Relaxed structures: Mg3RhPt2

Films of Mg3RhPt2 with (10-10) faces were cut to different thicknesses. Each has the bulk's composition, and bare surfaces. Indices refer to the conventional cell of the ordered crystal (P-3m1). On the cubic axes of the simpler crystal in which Rh and Pt aren't told apart, (10-10) is of the type {211}. The in-plane lattice was held at the bulk's, and all atoms relaxed.

The (10-10) surface of Mg3RhPt2 (P-3m1), 3.8 Å film, relaxed in r2SCAN:
12
Lattice="4.4036 0 0 0 10.7783 0 0 0 15.536" pbc="T T F"
Mg 0 9.662 5.938
Mg 0 4.67 6.312
Pt 0 7.183 6.936
Rh 0 1.2 7.138
Mg 2.202 2.662 7.71
Pt 2.202 0 7.768
Pt 2.202 5.389 7.768
Mg 2.202 8.116 7.826
Rh 0 9.578 8.398
Pt 0 3.595 8.6
Mg 0 6.109 9.224
Mg 0 1.117 9.598

The (10-10) surface of Mg3RhPt2 (P-3m1), 3.8 Å film, relaxed in PBEsol:
12
Lattice="4.3925 0 0 0 10.7526 0 0 0 15.536" pbc="T T F"
Mg 0 9.605 5.934
Mg 0 4.705 6.246
Pt 0 7.163 7.023
Rh 0 1.18 7.135
Mg 2.196 2.659 7.592
Pt 2.196 0 7.768
Pt 2.196 5.376 7.768
Mg 2.196 8.094 7.944
Rh 0 9.573 8.401
Pt 0 3.589 8.513
Mg 0 6.048 9.29
Mg 0 1.148 9.602

The (10-10) surface of Mg3RhPt2 (P-3m1), 7.6 Å film, relaxed in r2SCAN:
24
Lattice="4.4036 0 0 0 10.7783 0 0 0 19.34" pbc="T T F"
Mg 0 4.319 6.411
Mg 0 9.722 6.468
Rh 0 1.577 6.678
Pt 0 6.969 6.718
Pt 2.202 5.291 7.646
Mg 2.202 2.604 7.727
Mg 2.202 8.025 7.719
Pt 2.202 10.73 7.696
Pt 0 3.526 8.992
Rh 0 8.941 8.985
Mg 0 0.842 9.112
Mg 0 6.241 9.138
Mg 2.202 4.537 10.202
Mg 2.202 9.936 10.228
Pt 2.202 7.252 10.348
Rh 2.202 1.838 10.355
Pt 0 0.048 11.644
Mg 0 2.754 11.621
Mg 0 8.174 11.613
Pt 0 5.487 11.694
Pt 2.202 3.809 12.622
Rh 2.202 9.201 12.662
Mg 2.202 1.056 12.872
Mg 2.202 6.459 12.929

The (10-10) surface of Mg3RhPt2 (P-3m1), 7.6 Å film, relaxed in PBEsol:
24
Lattice="4.3925 0 0 0 10.7526 0 0 0 19.34" pbc="T T F"
Mg 0 4.272 6.383
Mg 0 9.662 6.452
Rh 0 1.532 6.707
Pt 0 6.908 6.735
Pt 2.196 5.279 7.632
Mg 2.196 2.593 7.721
Mg 2.196 7.996 7.73
Pt 2.196 10.7 7.681
Pt 0 3.515 8.972
Rh 0 8.908 8.982
Mg 0 0.832 9.131
Mg 0 6.22 9.158
Mg 2.196 4.533 10.182
Mg 2.196 9.92 10.209
Rh 2.196 1.845 10.358
Pt 2.196 7.237 10.368
Mg 0 2.756 11.61
Mg 0 8.16 11.619
Pt 0 0.053 11.659
Pt 0 5.474 11.708
Pt 2.196 3.844 12.605
Rh 2.196 9.221 12.633
Mg 2.196 1.091 12.888
Mg 2.196 6.48 12.957

The (10-10) surface of Mg3RhPt2 (P-3m1), 11.4 Å film, relaxed in r2SCAN:
36
Lattice="4.4036 0 0 0 10.7783 0 0 0 23.144" pbc="T T F"
Mg 0 4.365 6.415
Mg 0 9.76 6.462
Rh 0 1.631 6.694
Pt 0 7.041 6.7
Mg 2.202 2.631 7.713
Pt 2.202 5.307 7.661
Mg 2.202 8.047 7.698
Pt 2.202 10.738 7.714
Pt 0 3.533 9.005
Rh 0 8.943 9.009
Mg 0 0.831 9.077
Mg 0 6.235 9.073
Rh 2.202 1.798 10.311
Mg 2.202 4.469 10.256
Pt 2.202 7.194 10.311
Mg 2.202 9.879 10.273
Pt 0 0 11.572
Mg 0 2.67 11.57
Pt 0 5.389 11.572
Mg 0 8.108 11.574
Pt 2.202 3.584 12.833
Rh 2.202 8.981 12.833
Mg 2.202 0.899 12.871
Mg 2.202 6.309 12.888
Rh 0 1.835 14.135
Mg 0 4.543 14.071
Pt 0 7.245 14.139
Mg 0 9.947 14.067
Pt 2.202 0.041 15.43
Mg 2.202 2.731 15.446
Mg 2.202 8.147 15.431
Pt 2.202 5.471 15.483
Pt 0 3.738 16.444
Rh 0 9.147 16.45
Mg 0 1.018 16.682
Mg 0 6.413 16.729

The (10-10) surface of Mg3RhPt2 (P-3m1), 11.4 Å film, relaxed in PBEsol:
36
Lattice="4.3925 0 0 0 10.7526 0 0 0 23.144" pbc="T T F"
Mg 0 4.339 6.401
Mg 0 9.722 6.456
Rh 0 1.61 6.723
Pt 0 6.997 6.717
Mg 2.196 2.63 7.711
Pt 2.196 5.307 7.666
Mg 2.196 8.031 7.704
Pt 2.196 10.718 7.715
Pt 0 3.523 8.999
Rh 0 8.913 9.01
Mg 0 0.821 9.091
Mg 0 6.214 9.086
Rh 2.196 1.792 10.311
Mg 2.196 4.456 10.254
Pt 2.196 7.172 10.319
Mg 2.196 9.852 10.273
Pt 0 0 11.572
Mg 0 2.664 11.567
Pt 0 5.376 11.572
Mg 0 8.089 11.577
Pt 2.196 3.58 12.825
Rh 2.196 8.961 12.833
Mg 2.196 0.901 12.871
Mg 2.196 6.297 12.89
Rh 0 1.839 14.134
Mg 0 4.539 14.058
Pt 0 7.23 14.145
Mg 0 9.932 14.053
Pt 2.196 0.035 15.429
Mg 2.196 2.722 15.44
Mg 2.196 8.123 15.433
Pt 2.196 5.446 15.478
Pt 0 3.756 16.427
Rh 0 9.143 16.421
Mg 0 1.031 16.688
Mg 0 6.414 16.743
